Relaxed point defects in Cu2CdGeTe4 (I-42m)

Each is one defect in a periodic cell, named by the atoms that it adds and removes. Nearby atoms may have rearranged, and its site needn't be the most stable one. Unless it was free, the lattice is the bulk crystal's, which may come from another functional.

Sb in place of one Te atom (Cd16Cu32Ge16SbTe63, charge -1), relaxed in r2SCAN+rVV10:
128
Lattice="0 -12.3019 -11.914 -12.3019 0 -11.914 12.3019 0 -11.914" pbc="T T T"
Cd -0.002 -12.298 -35.687
Cu -3.053 -12.297 -32.754
Sb 1.465 -10.847 -31.558
Ge 0.066 -12.238 -29.869
Cd 2.972 -9.326 -29.852
Cd -3.052 -9.25 -29.759
Ge -0.002 -6.17 -29.779
Te -1.434 -10.887 -28.154
Te 4.691 -10.844 -28.145
Te 1.459 -7.609 -28.143
Cu -0.001 -9.236 -26.821
Te -4.527 -10.686 -25.473
Te 1.614 -10.694 -25.48
Te 7.75 -10.695 -25.489
Te -1.62 -7.783 -25.477
Te 4.52 -7.786 -25.474
Te 1.61 -4.556 -25.491
Ge 9.214 -9.271 -23.83
Ge -3.085 -9.222 -23.837
Ge 3.061 -9.241 -23.839
Cd -6.155 -6.153 -23.815
Cd -0.015 -6.155 -23.823
Cd 6.138 -6.164 -23.821
Ge 3.032 -3.09 -23.834
Te -7.763 -10.674 -22.194
Te -1.633 -10.675 -22.191
Te 4.523 -10.676 -22.186
Te 10.693 -10.648 -22.151
Te -4.523 -7.773 -22.179
Te 1.624 -7.778 -22.188
Te 7.779 -7.782 -22.195
Te -1.621 -4.518 -22.183
Te 4.52 -4.523 -22.196
Te 1.647 -1.616 -22.159
Cu -0.002 -9.228 -20.851
Cu 6.153 -9.225 -20.85
Cu 3.078 -6.151 -20.852
Cu -6.155 -9.217 -20.846
Cu -9.213 -6.152 -20.845
Cu -3.068 -6.147 -20.849
Cu 0 -3.058 -20.844
Te -4.707 -10.857 -19.511
Te 1.452 -10.852 -19.514
Te 7.606 -10.849 -19.516
Te -7.618 -7.62 -19.488
Te -1.457 -7.613 -19.507
Te 4.693 -7.611 -19.509
Te 10.836 -7.601 -19.51
Te -4.693 -4.695 -19.509
Te 1.453 -4.697 -19.519
Te 7.602 -4.706 -19.517
Te -1.46 -1.463 -19.477
Te 4.707 -1.474 -19.515
Ge 6.15 -12.299 -17.875
Cd -3.091 -9.236 -17.862
Cd 3.07 -9.229 -17.86
Ge -6.158 -6.158 -17.89
Ge 0 -6.15 -17.878
Ge 6.147 -6.154 -17.873
Cd -9.237 -3.087 -17.859
Cd 3.051 -3.051 -17.851
Cd 9.215 -3.082 -17.863
Ge 6.128 -0.002 -17.868
Cd -3.074 -3.072 -17.849
Te -1.45 -10.854 -16.228
Te 4.698 -10.852 -16.227
Te -4.708 -7.598 -16.232
Te 1.447 -7.602 -16.228
Te 7.602 -7.604 -16.233
Te -7.596 -4.707 -16.231
Te -1.448 -4.715 -16.219
Te 4.695 -4.7 -16.235
Te 10.848 -4.7 -16.235
Te 7.598 -1.451 -16.235
Te -4.715 -1.447 -16.218
Te 1.419 -1.435 -16.24
Cu -6.156 -9.227 -14.901
Cu 0.001 -9.228 -14.89
Cu 6.154 -9.227 -14.894
Cu -9.222 -6.159 -14.901
Cu -3.077 -6.162 -14.891
Cu 3.076 -6.151 -14.894
Cu 9.227 -6.153 -14.894
Cu -6.158 -3.079 -14.89
Cu 0.002 -3.076 -14.898
Cu 6.151 -3.077 -14.895
Cu 12.299 -3.075 -14.893
Cu -3.073 -0.003 -14.896
Cu 3.071 -0.006 -14.905
Cu 9.227 -0.005 -14.894
Te 4.53 -7.774 -13.555
Te -4.534 -4.538 -13.559
Te 1.621 -4.53 -13.558
Te 7.772 -4.532 -13.555
Te -1.624 -1.629 -13.566
Te 4.524 -1.623 -13.56
Te 1.617 -10.687 -13.544
Te -1.638 -7.792 -13.548
Te -7.79 -1.639 -13.549
Te 10.689 -1.614 -13.542
Ge 3.075 -9.227 -11.912
Cd -0.006 -6.157 -11.915
Ge -3.078 -3.079 -11.925
Ge 3.079 -3.083 -11.922
Ge 9.225 -3.075 -11.916
Cd -6.161 -0.003 -11.916
Cd -0.009 -0.007 -11.912
Cd 6.147 -0.012 -11.907
Te 1.63 -7.759 -10.282
Te -1.63 -4.527 -10.275
Te 4.53 -4.52 -10.264
Te -4.527 -1.629 -10.278
Te 1.626 -1.63 -10.277
Te 7.787 -1.616 -10.268
Cu 0.009 -9.199 -8.921
Cu -3.077 -6.151 -8.939
Cu -6.142 -3.086 -8.944
Cu 0.001 -3.08 -8.937
Cu 6.159 -3.068 -8.934
Cu -9.199 -0.006 -8.928
Cu -3.078 -0.001 -8.937
Cu 3.078 -0.004 -8.938
Te 1.448 -4.708 -7.596
Te -1.457 -1.46 -7.602
Te 4.693 -1.459 -7.591
Ge -0.006 -0.004 -5.963
Te 1.445 -1.447 -4.312
Cu 3.074 0 -2.975

One interstitial H atom (Cd6Cu12Ge6HTe24, charge +1), relaxed in r2SCAN+rVV10:
49
Lattice="3.0755 -9.2264 -5.957 3.0755 9.2264 -5.957 9.2264 -3.0755 5.957" pbc="T T T"
Cu 6.151 -3.075 -8.933
H 8.364 0.431 -8.201
Te 7.591 -4.704 -7.607
Te 4.682 -1.467 -7.629
Te 4.689 4.682 -7.601
Te 10.854 -1.51 -7.542
Te 7.419 1.658 -7.368
Ge 6.115 -6.153 -5.989
Cd 9.176 -3.114 -5.92
Ge 6.034 -0.078 -5.864
Te 4.67 7.588 -4.368
Te 7.646 -7.521 -4.346
Te 4.714 -4.679 -4.335
Te 10.868 -4.687 -4.31
Te 13.734 -1.452 -4.335
Te 7.61 -1.432 -4.283
Te 10.882 1.433 -4.282
Te 4.676 1.473 -4.275
Te 7.586 4.721 -4.303
Cu 6.474 -9.462 -3.308
Cu 3.042 -6.109 -3.066
Cu 6.154 -3.067 -2.972
Cu 12.305 -3.064 -2.965
Cu 3.058 -0.007 -2.974
Cu 9.235 0.012 -2.954
Cu 6.163 3.086 -2.959
Cu 9.259 -6.121 -2.948
Te 10.68 -7.788 -1.662
Te 7.781 -4.51 -1.659
Te 1.601 1.607 -1.662
Te 10.67 4.51 -1.656
Te 4.526 -1.62 -1.65
Te 10.676 -1.629 -1.635
Te 7.769 1.622 -1.642
Ge 9.229 -9.209 -0.013
Cd 12.273 -6.158 -0.01
Ge 3.079 -3.084 -0.03
Ge 9.217 -3.067 0.007
Cd 6.153 -0.007 -0.004
Cd 12.275 0.005 0.009
Ge 9.216 3.08 -0.003
Cd 6.287 -6.055 0.117
Te 10.671 -4.524 1.635
Te 7.774 -1.622 1.646
Te 10.668 1.642 1.644
Cu 9.246 -6.145 2.99
Cu 6.154 -3.078 2.977
Cu 9.235 -0.003 2.972
Cd 9.189 -3.066 5.922

One interstitial H atom (Cd6Cu12Ge6HTe24, charge -1), loosely relaxed in r2SCAN+rVV10:
49
Lattice="3.0755 -9.2264 -5.957 3.0755 9.2264 -5.957 9.2264 -3.0755 5.957" pbc="T T T"
Cu 6.224 -3.032 -8.954
Te 10.909 -1.443 -7.65
Te 7.617 -4.72 -7.628
Te 4.716 -1.463 -7.626
Te 7.641 1.461 -7.604
Te 4.7 4.737 -7.648
Ge 6.149 -6.151 -5.965
Cd 9.26 -3.066 -6.046
Ge 6.157 0.006 -5.991
Ge 6.146 6.149 -5.96
Cd 9.202 3.085 -5.891
Te 7.614 -1.47 -4.375
Te 13.804 -1.418 -4.356
Te 4.684 1.449 -4.369
Te 7.65 -7.535 -4.324
Te 4.719 -4.678 -4.328
Te 10.816 -4.589 -4.263
Te 10.908 1.495 -4.299
Te 7.622 4.769 -4.28
Te 4.743 7.658 -4.34
Cu 9.262 -0.021 -3.082
Cu 6.142 3.086 -3.06
Cu 6.224 -9.187 -2.996
Cu 3.099 -6.133 -2.976
Cu 6.169 -3.06 -2.973
Cu 12.381 -3.024 -2.981
Cu 3.076 0 -2.993
Cu 9.221 -6.061 -2.912
Cu 12.239 3.185 -2.883
Te 7.728 1.555 -1.805
Te 10.698 -7.765 -1.65
Te 10.684 -1.62 -1.679
Te 7.729 -4.507 -1.579
Te 4.52 -1.631 -1.648
Te 1.63 1.551 -1.58
Te 10.499 4.364 -1.484
Cd 12.31 0.021 -0.073
Cd 12.183 6.016 -0.1
Ge 9.232 -9.201 -0.005
Cd 12.285 -6.124 0.002
Ge 9.224 -3.038 0.008
Cd 6.159 0.004 -0.047
Ge 8.672 2.527 0.447
H 7.763 1.616 1.293
Te 10.656 -4.508 1.64
Te 7.806 -1.585 1.651
Te 10.786 1.584 1.69
Cu 6.277 -3.116 3.034
Cu 9.32 -0.021 3.039

One interstitial H atom (Cd6Cu12Ge6HTe24, atomic moments summing to 0.7 μB), loosely relaxed in r2SCAN+rVV10:
49
Lattice="3.0755 -9.2264 -5.957 3.0755 9.2264 -5.957 9.2264 -3.0755 5.957" pbc="T T T"
Cu 6.171 3.044 -8.892
Cu 6.256 -3.079 -8.836
Te 7.679 -4.775 -7.582
Te 4.719 -1.482 -7.584
Te 10.875 -1.456 -7.579
Te 7.632 1.423 -7.569
Te 4.699 4.652 -7.575
Cd 9.322 -3.159 -5.986
Ge 6.152 -0.032 -5.956
Cd 3.128 -9.211 -5.904
Ge 6.181 -6.175 -5.943
Cd 3.088 -3.089 -5.933
Ge 12.316 -0.009 -5.918
Cd 9.224 3.047 -5.899
Ge 6.133 6.105 -5.925
Te 7.559 -1.62 -4.408
Te 4.573 1.378 -4.412
Te 7.653 -7.601 -4.301
Te 4.7 -4.749 -4.31
Te 13.774 -1.456 -4.28
Te 10.84 1.402 -4.268
Te 7.592 4.672 -4.27
Te 4.742 7.598 -4.277
Te 10.897 -4.639 -4.179
Cu 9.193 -0.17 -3.12
Cu 6.058 2.988 -3.114
Cu 6.202 -9.217 -2.955
Cu 3.036 -0.085 -2.978
Cu 9.254 -6.156 -2.924
Cu 6.127 -3.147 -2.939
Cu 12.35 -3.022 -2.866
Cu 12.286 3.025 -2.908
Cu 9.239 6.138 -2.946
Te 7.481 1.268 -1.994
Te 10.7 -7.802 -1.612
Te 7.758 -4.569 -1.608
Te 4.484 -1.702 -1.632
Te 10.634 -1.632 -1.615
Te 1.665 1.586 -1.625
Te 10.731 4.557 -1.585
H 8.47 2.281 -0.618
Ge 9.205 -3.101 0.023
Cd 6.1 -0.089 0.004
Cd 12.218 0.037 -0.022
Ge 9.415 3.233 0.249
Te 10.629 -4.588 1.651
Te 7.79 -1.63 1.666
Te 10.765 1.63 1.784
Cu 9.257 -0.033 3.036

One interstitial Al atom (AlCd16Cu32Ge16Te64, charge +3), relaxed in r2SCAN+rVV10:
129
Lattice="0 -12.3019 -11.914 -12.3019 0 -11.914 12.3019 0 -11.914" pbc="T T T"
Cu -0.015 -9.251 -32.755
Cu -3.066 -12.278 -32.715
Te 1.456 -10.858 -31.431
Ge 0.022 -12.282 -29.762
Ge -0.048 -6.189 -29.765
Cd 3.037 -9.263 -29.741
Cd -3.079 -9.219 -29.742
Te -1.457 -10.861 -28.127
Te 4.696 -10.864 -28.124
Te 1.44 -7.601 -28.124
Cu 0.006 -9.24 -26.804
Cu 6.15 -9.249 -26.789
Cu 3.06 -6.155 -26.784
Cu -3.123 -6.113 -26.716
Te -4.547 -10.707 -25.479
Te 7.78 -10.698 -25.468
Te -1.62 -7.771 -25.481
Te 4.524 -7.784 -25.467
Te 1.61 -4.527 -25.462
Te 1.607 -10.699 -25.448
Ge -3.056 -9.259 -23.887
Cd -12.268 -12.274 -23.811
Cd 6.079 -12.25 -23.847
Ge 3.066 -9.231 -23.838
Ge 9.212 -9.231 -23.827
Cd 0.045 -6.215 -23.839
Cd 6.141 -6.163 -23.811
Ge 3.074 -3.089 -23.82
Al -4.642 -4.723 -22.3
Te -7.794 -10.7 -22.197
Te -1.661 -10.668 -22.17
Te 4.511 -10.656 -22.169
Te 10.664 -10.697 -22.198
Te -4.587 -7.808 -22.197
Te 1.646 -7.785 -22.166
Te 7.773 -7.785 -22.183
Te -1.598 -4.469 -22.221
Te 4.527 -4.528 -22.178
Te 1.607 -1.641 -22.189
Cu -0.003 -9.23 -20.871
Cu -3.133 -6.097 -20.892
Cu -6.053 -3.178 -20.943
Cu -6.2 -9.276 -20.791
Cu 6.15 -9.218 -20.847
Cu -9.29 -6.199 -20.801
Cu 3.093 -6.153 -20.844
Cu 9.22 -6.165 -20.847
Cu 0.024 -3.067 -20.788
Cu 6.152 -3.089 -20.839
Cu 3.069 -0.023 -20.84
Te -1.485 -7.585 -19.578
Te -4.716 -10.902 -19.498
Te 1.45 -10.872 -19.549
Te 7.602 -10.833 -19.504
Te -7.646 -7.637 -19.501
Te 4.705 -7.604 -19.5
Te 10.83 -7.631 -19.516
Te 1.475 -4.705 -19.503
Te 7.605 -4.711 -19.513
Te 4.684 -1.481 -19.511
Te -1.429 -1.427 -19.497
Te -4.667 -4.68 -19.337
Cd -3.122 -9.209 -17.908
Cd 3.066 -9.241 -17.892
Ge -0.031 -6.134 -17.909
Ge 6.155 -6.149 -17.867
Cd -9.203 -3.118 -17.923
Cd 9.212 -3.087 -17.868
Ge -6.13 -0.042 -17.916
Ge -6.236 -6.229 -17.803
Cd 3.09 -3.083 -17.825
Ge 6.114 -0.045 -17.847
Cd -2.955 -2.959 -17.739
Te 4.692 -10.909 -16.293
Te -1.449 -10.822 -16.302
Te 1.405 -7.614 -16.288
Te -4.701 -7.622 -16.203
Te 7.6 -7.575 -16.2
Te -7.625 -4.695 -16.203
Te -1.453 -4.737 -16.2
Te 4.73 -4.708 -16.196
Te 10.818 -4.703 -16.198
Te -4.731 -1.455 -16.198
Te 1.444 -1.461 -16.215
Te 7.599 -1.485 -16.194
Cu -3.079 -12.248 -14.969
Cu 6.17 -9.294 -14.979
Cu 3.029 -6.154 -14.965
Cu -0.01 -9.239 -14.92
Cu -3.084 -6.171 -14.864
Cu -6.164 -3.088 -14.864
Cu -0.008 -3.088 -14.891
Cu -3.071 -0.024 -14.885
Cu 3.065 -0.002 -14.885
Cu 6.19 -3.129 -14.8
Te 4.412 -7.916 -13.72
Te 10.804 -1.51 -13.724
Te 1.605 -10.706 -13.604
Te -1.628 -7.81 -13.564
Te 1.605 -4.565 -13.567
Te -7.799 -1.633 -13.558
Te 4.529 -1.632 -13.562
Te -4.54 -4.546 -13.548
Te -1.627 -1.644 -13.541
Te 7.787 -4.524 -13.301
Ge 3.021 -3.05 -11.967
Ge 9.412 -2.868 -12.01
Ge 3.023 -9.285 -11.928
Cd 5.796 -6.461 -11.906
Cd -0.038 -6.17 -11.905
Ge -3.091 -3.094 -11.915
Cd -6.162 -0.039 -11.899
Cd -0.026 -0.011 -11.888
Te 1.6 -7.804 -10.287
Te 4.465 -4.57 -10.28
Te -1.646 -4.544 -10.276
Te 1.613 -1.653 -10.253
Te -4.534 -1.649 -10.272
Te 7.822 -1.584 -10.306
Cu 3.089 -0.029 -8.958
Cu -0.031 -3.092 -8.947
Cu -3.091 -0.019 -8.95
Te 4.75 -1.513 -7.686
Te 1.394 -4.716 -7.587
Te -1.477 -1.472 -7.616
Ge -0.012 -0.013 -6.003
Te 1.485 -1.453 -4.391
Cu 0.065 -3.089 -3.06
Cu 3.07 -0.02 -3.004

One interstitial Al atom (AlCd16Cu32Ge16Te64, charge +1), relaxed in r2SCAN+rVV10:
129
Lattice="0 -12.3019 -11.914 -12.3019 0 -11.914 12.3019 0 -11.914" pbc="T T T"
Cu -3.045 -12.273 -32.75
Te 1.471 -10.832 -31.461
Ge 0.032 -12.268 -29.805
Te -1.442 -10.848 -28.165
Te 4.709 -10.844 -28.164
Te 1.456 -7.588 -28.163
Cu -3.064 -12.295 -26.831
Cu 3.083 -12.293 -26.833
Cu 0.015 -9.224 -26.837
Cu 6.153 -9.243 -26.796
Cu 3.06 -6.15 -26.795
Te -4.531 -10.687 -25.508
Te 1.628 -10.677 -25.497
Te 7.789 -10.695 -25.482
Te -1.611 -7.782 -25.496
Te 4.532 -7.772 -25.478
Te 1.608 -4.51 -25.484
Cd -0.003 -12.288 -23.85
Cd 6.119 -12.28 -23.854
Ge -3.044 -9.271 -23.876
Ge 3.075 -9.227 -23.854
Cd 0.024 -6.184 -23.86
Cd -12.284 -12.279 -23.816
Cd -6.147 -12.296 -23.834
Te -4.54 -7.792 -22.263
Te -7.772 -10.658 -22.209
Te -1.608 -10.676 -22.191
Te 4.528 -10.661 -22.2
Te 10.678 -10.66 -22.2
Te 1.641 -7.772 -22.201
Te 7.785 -7.772 -22.2
Al -4.673 -4.668 -22.216
Te -1.572 -4.477 -22.221
Te 4.528 -4.508 -22.202
Te 1.643 -1.613 -22.201
Cu -9.206 -12.288 -20.869
Cu -3.069 -12.3 -20.876
Cu 3.085 -12.293 -20.873
Cu -6.152 -9.215 -20.867
Cu 0.005 -9.211 -20.873
Cu 6.156 -9.216 -20.871
Cu -3.098 -6.102 -20.875
Cu 3.091 -6.143 -20.874
Cu -6.119 -3.107 -20.856
Cu 0.037 -3.043 -20.838
Te -4.692 -10.838 -19.555
Te 1.459 -10.838 -19.547
Te 7.605 -10.84 -19.534
Te -7.607 -7.603 -19.537
Te -1.467 -7.593 -19.548
Te 4.705 -7.598 -19.533
Te 10.851 -7.6 -19.534
Te 1.469 -4.696 -19.536
Te 7.614 -4.688 -19.539
Te -1.423 -1.427 -19.516
Te 4.707 -1.442 -19.533
Te -4.653 -4.656 -19.313
Ge -6.143 -12.285 -17.901
Ge 0.001 -12.292 -17.919
Cd -9.232 -9.228 -17.876
Cd -3.096 -9.21 -17.903
Cd 3.073 -9.218 -17.893
Cd 9.235 -9.218 -17.881
Ge -0.011 -6.134 -17.913
Ge 6.16 -6.139 -17.906
Cd 3.085 -3.057 -17.881
Ge -6.213 -6.208 -17.811
Cd -2.961 -2.952 -17.749
Te 4.701 -10.859 -16.272
Te -1.44 -10.816 -16.293
Te 1.432 -7.591 -16.275
Te 7.604 -7.588 -16.255
Te 4.709 -4.695 -16.256
Te -4.699 -7.617 -16.208
Te -7.62 -4.694 -16.209
Te -1.433 -4.721 -16.216
Te 10.862 -4.697 -16.246
Te -4.728 -1.426 -16.217
Te 1.453 -1.438 -16.248
Te 7.601 -1.432 -16.245
Cu -3.061 -12.26 -14.964
Cu 6.166 -9.243 -14.954
Cu 3.051 -6.132 -14.958
Cu 3.08 -12.294 -14.922
Cu 0.005 -9.219 -14.924
Cu -3.076 -6.155 -14.887
Cu 9.237 -6.156 -14.917
Cu -6.155 -3.073 -14.887
Cu 0.006 -3.061 -14.917
Cu 6.149 -3.065 -14.918
Te 4.454 -7.842 -13.669
Te 10.78 -1.52 -13.668
Te 1.604 -10.695 -13.591
Te -1.61 -7.777 -13.573
Te -4.526 -4.525 -13.564
Te 1.612 -4.53 -13.591
Te 7.774 -4.528 -13.6
Te -7.776 -1.607 -13.572
Te -1.616 -1.614 -13.58
Te 4.524 -1.616 -13.576
Cd 6.033 -6.238 -12.093
Ge 3.018 -3.034 -11.957
Ge 9.311 -2.985 -12.043
Ge -3.075 -9.218 -11.937
Ge 3.044 -9.249 -11.947
Cd -6.151 -6.146 -11.914
Cd -0.006 -6.139 -11.921
Ge -9.222 -3.068 -11.938
Ge -3.072 -3.062 -11.938
Te 1.628 -7.77 -10.294
Te -1.628 -4.513 -10.291
Te 4.492 -4.531 -10.341
Te -4.522 -1.62 -10.292
Te 1.609 -1.596 -10.275
Te 7.813 -1.581 -10.298
Cu 0.005 -9.215 -8.953
Cu -3.068 -6.145 -8.956
Cu -6.146 -3.065 -8.953
Cu -0.006 -3.066 -8.958
Cu 3.072 -6.154 -8.949
Te 1.454 -4.69 -7.633
Te -1.461 -1.456 -7.618
Te 4.697 -1.465 -7.626
Ge 0.004 -6.147 -5.986
Cd -3.079 -3.071 -5.959
Cd 3.078 -3.092 -5.98
Ge 6.155 -0.004 -5.994
Te 1.476 -1.431 -4.374
Cu 0.039 -3.06 -3.048

One interstitial Al atom (AlCd16Cu32Ge16Te64, charge +2, atomic moments summing to 0.6 μB), relaxed in r2SCAN+rVV10:
129
Lattice="0 -12.3019 -11.914 -12.3019 0 -11.914 12.3019 0 -11.914" pbc="T T T"
Cu -3.047 -12.268 -32.731
Te 1.471 -10.834 -31.442
Ge 0.038 -12.262 -29.778
Cd -3.07 -9.213 -29.767
Cd 3.06 -9.237 -29.76
Te -1.445 -10.847 -28.141
Te 4.708 -10.845 -28.139
Te 1.454 -7.588 -28.138
Cu -3.065 -12.294 -26.802
Cu 3.077 -12.29 -26.813
Cu 0.015 -9.227 -26.815
Cu 6.157 -9.24 -26.786
Cu 3.067 -6.148 -26.784
Te -4.531 -10.676 -25.479
Te 1.622 -10.682 -25.47
Te 7.789 -10.694 -25.467
Te -1.61 -7.766 -25.491
Te 4.534 -7.774 -25.467
Te 1.617 -4.51 -25.469
Ge -3.04 -9.242 -23.872
Cd 0.043 -6.194 -23.851
Cd -12.278 -12.274 -23.818
Cd -0.007 -12.29 -23.818
Cd 6.098 -12.257 -23.849
Ge 3.074 -9.224 -23.842
Cd 6.15 -6.147 -23.815
Te -7.779 -10.668 -22.195
Te -1.633 -10.662 -22.176
Te 4.521 -10.653 -22.18
Te 10.678 -10.67 -22.198
Te -4.56 -7.785 -22.213
Te 1.645 -7.774 -22.182
Te 7.785 -7.771 -22.186
Al -4.663 -4.662 -22.195
Te -1.575 -4.467 -22.216
Te 4.53 -4.51 -22.187
Te 1.635 -1.615 -22.198
Cu 3.083 -12.298 -20.866
Cu -0.002 -9.209 -20.866
Cu 6.156 -9.211 -20.858
Cu -3.106 -6.081 -20.864
Cu 3.096 -6.144 -20.861
Cu -6.102 -3.115 -20.86
Cu -9.214 -12.299 -20.85
Cu -6.166 -9.238 -20.827
Cu 12.298 -9.225 -20.847
Cu -9.255 -6.167 -20.823
Cu 0.041 -3.044 -20.819
Te -4.694 -10.859 -19.519
Te 1.455 -10.84 -19.541
Te 7.608 -10.83 -19.52
Te -7.618 -7.612 -19.518
Te -1.469 -7.576 -19.546
Te 4.71 -7.594 -19.518
Te 10.843 -7.607 -19.519
Te 1.479 -4.693 -19.523
Te 7.611 -4.692 -19.523
Te 4.701 -1.454 -19.519
Te -1.41 -1.413 -19.505
Te -4.652 -4.647 -19.302
Ge -0.001 -12.292 -17.911
Cd -3.098 -9.205 -17.892
Cd 3.077 -9.219 -17.888
Ge 12.289 -6.165 -17.873
Ge -0.008 -6.121 -17.902
Ge 6.16 -6.137 -17.887
Cd -9.218 -3.096 -17.886
Cd 3.088 -3.06 -17.856
Ge 6.138 0 -17.876
Ge -6.224 -6.219 -17.799
Cd -2.933 -2.929 -17.728
Te 4.706 -10.872 -16.273
Te -1.439 -10.817 -16.281
Te 1.425 -7.59 -16.272
Te -4.695 -7.611 -16.198
Te 7.601 -7.58 -16.23
Te -7.614 -4.69 -16.198
Te -1.433 -4.721 -16.195
Te 4.715 -4.698 -16.231
Te 10.851 -4.694 -16.23
Te -4.724 -1.426 -16.197
Te 1.453 -1.442 -16.226
Te 7.602 -1.444 -16.23
Cu -3.068 -12.256 -14.957
Cu 3.083 -12.296 -14.914
Cu 6.169 -9.255 -14.95
Cu 0.005 -9.219 -14.915
Cu -3.076 -6.154 -14.868
Cu 3.045 -6.135 -14.947
Cu 9.22 -6.135 -14.883
Cu -6.15 -3.074 -14.871
Cu 0.008 -3.064 -14.889
Cu 6.166 -3.082 -14.886
Te 4.449 -7.855 -13.673
Te 10.774 -1.531 -13.679
Te 1.615 -10.687 -13.588
Te -1.609 -7.78 -13.561
Te 1.622 -4.533 -13.564
Te -7.775 -1.608 -13.563
Te -1.613 -1.613 -13.552
Te 4.536 -1.615 -13.575
Te -4.525 -4.526 -13.547
Te 7.774 -4.527 -13.507
Cd 5.974 -6.297 -12.028
Ge 3.04 -3.027 -11.955
Ge 9.335 -2.955 -12.025
Ge 3.041 -9.25 -11.927
Ge -3.077 -9.215 -11.922
Cd -0.016 -6.14 -11.902
Ge -9.214 -3.067 -11.923
Ge -3.073 -3.065 -11.919
Cd -6.148 -0.004 -11.903
Te 1.617 -7.777 -10.279
Te -1.634 -4.516 -10.273
Te 4.491 -4.549 -10.296
Te -4.524 -1.625 -10.276
Te 1.619 -1.621 -10.26
Te 7.82 -1.578 -10.295
Cu -3.071 -6.147 -8.939
Cu -6.146 -3.071 -8.938
Cu -0.011 -3.072 -8.943
Cu -3.075 -0.001 -8.95
Te 1.432 -4.694 -7.597
Te -1.461 -1.452 -7.614
Te 4.711 -1.467 -7.631
Cd -3.08 -3.072 -5.958
Ge 6.171 -0.008 -5.988
Te 1.477 -1.428 -4.365
Cu 0.049 -3.069 -3.043

One interstitial F atom (Cd6Cu12FGe6Te24, charge +1), loosely relaxed in r2SCAN+rVV10:
49
Lattice="3.0755 -9.2264 -5.957 3.0755 9.2264 -5.957 9.2264 -3.0755 5.957" pbc="T T T"
Cu 6.14 -3.028 -8.919
Te 7.553 -4.672 -7.581
Te 10.985 -1.628 -7.635
Te 4.68 -1.38 -7.636
F 8.64 0.343 -7.501
Te 4.713 4.599 -7.542
Te 7.239 1.892 -7.312
Ge 6.095 -6.147 -5.982
Cd 15.33 -3.051 -5.963
Cd 9.164 -3.005 -5.977
Ge 5.945 0.08 -5.852
Ge 6.152 6.149 -5.931
Te 4.7 -4.613 -4.38
Te 13.681 -1.423 -4.373
Te 7.573 -1.341 -4.352
Te 10.824 1.437 -4.357
Te 4.671 7.62 -4.351
Te 7.596 -7.53 -4.334
Te 10.82 -4.622 -4.343
Te 4.556 1.483 -4.168
Te 7.554 4.74 -4.214
Cu 6.541 -9.522 -3.296
Cu 3.005 -6.053 -3.182
Cu 9.223 -6.088 -3.007
Cu 6.159 -3.004 -3.023
Cu 12.267 -3.031 -2.979
Cu 9.211 0.026 -2.971
Cu 12.364 2.964 -3.017
Cu 2.97 -0.039 -2.883
Cu 6.097 3.087 -2.912
Te 10.636 -7.747 -1.69
Te 7.754 -4.479 -1.696
Te 4.5 -1.644 -1.636
Te 10.653 -1.6 -1.637
Te 1.536 1.649 -1.643
Te 7.752 1.636 -1.641
Te 10.773 4.416 -1.64
Ge 9.182 -9.21 -0.081
Cd 12.262 -6.109 -0.07
Ge 9.204 -3.065 -0.014
Cd 6.113 0.016 -0.006
Ge 9.178 3.114 -0.002
Cd 6.226 -5.965 0.12
Cd 12.193 0.003 0.09
Te 10.657 -4.54 1.63
Te 7.773 -1.607 1.61
Te 10.628 1.706 1.67
Cu 6.317 -3.191 2.953
Cu 9.193 0.039 2.951

One interstitial F atom (Cd6Cu12FGe6Te24, atomic moments summing to 0.7 μB), loosely relaxed in r2SCAN+rVV10:
49
Lattice="3.0755 -9.2264 -5.957 3.0755 9.2264 -5.957 9.2264 -3.0755 5.957" pbc="T T T"
Cu 6.129 -3.048 -8.926
Te 7.564 -4.686 -7.592
Te 10.974 -1.625 -7.643
Te 4.7 -1.391 -7.63
Te 4.676 4.7 -7.589
F 8.545 0.294 -7.419
Te 7.17 2.024 -7.269
Ge 6.101 -6.142 -5.974
Cd 15.323 -3.053 -5.964
Cd 9.172 -3.017 -5.974
Ge 6.082 0.064 -5.898
Cd 3.065 3.075 -5.9
Ge 6.129 6.166 -5.93
Te 4.705 -4.597 -4.384
Te 13.683 -1.419 -4.375
Te 7.57 -7.556 -4.313
Te 10.828 -4.656 -4.344
Te 7.591 -1.415 -4.304
Te 10.83 1.437 -4.338
Te 4.65 7.628 -4.344
Te 4.599 1.429 -4.217
Te 7.554 4.754 -4.223
Cu 6.447 -9.488 -3.209
Cu 2.973 -6.004 -3.228
Cu 9.214 -6.11 -3.003
Cu 12.283 -3.052 -2.993
Cu 6.164 -3.047 -2.959
Cu 9.217 0.009 -2.972
Cu 6.093 3.072 -2.951
Cu 2.991 -0.032 -2.911
Te 10.639 -7.759 -1.679
Te 7.753 1.631 -1.659
Te 7.778 -4.501 -1.647
Te 4.501 -1.638 -1.629
Te 10.695 -1.594 -1.641
Te 1.55 1.637 -1.641
Te 10.728 4.453 -1.639
Ge 9.163 -9.219 -0.077
Cd 12.268 -6.095 -0.086
Ge 9.232 -3.04 -0.02
Cd 6.105 0.038 -0.004
Ge 9.189 3.088 -0.005
Cd 6.225 -6.018 0.113
Te 10.653 -4.527 1.621
Te 7.777 -1.595 1.598
Te 10.655 1.66 1.642
Cu 9.239 -6.19 2.937
Cu 6.305 -3.162 2.93
Cu 9.203 0.03 2.956
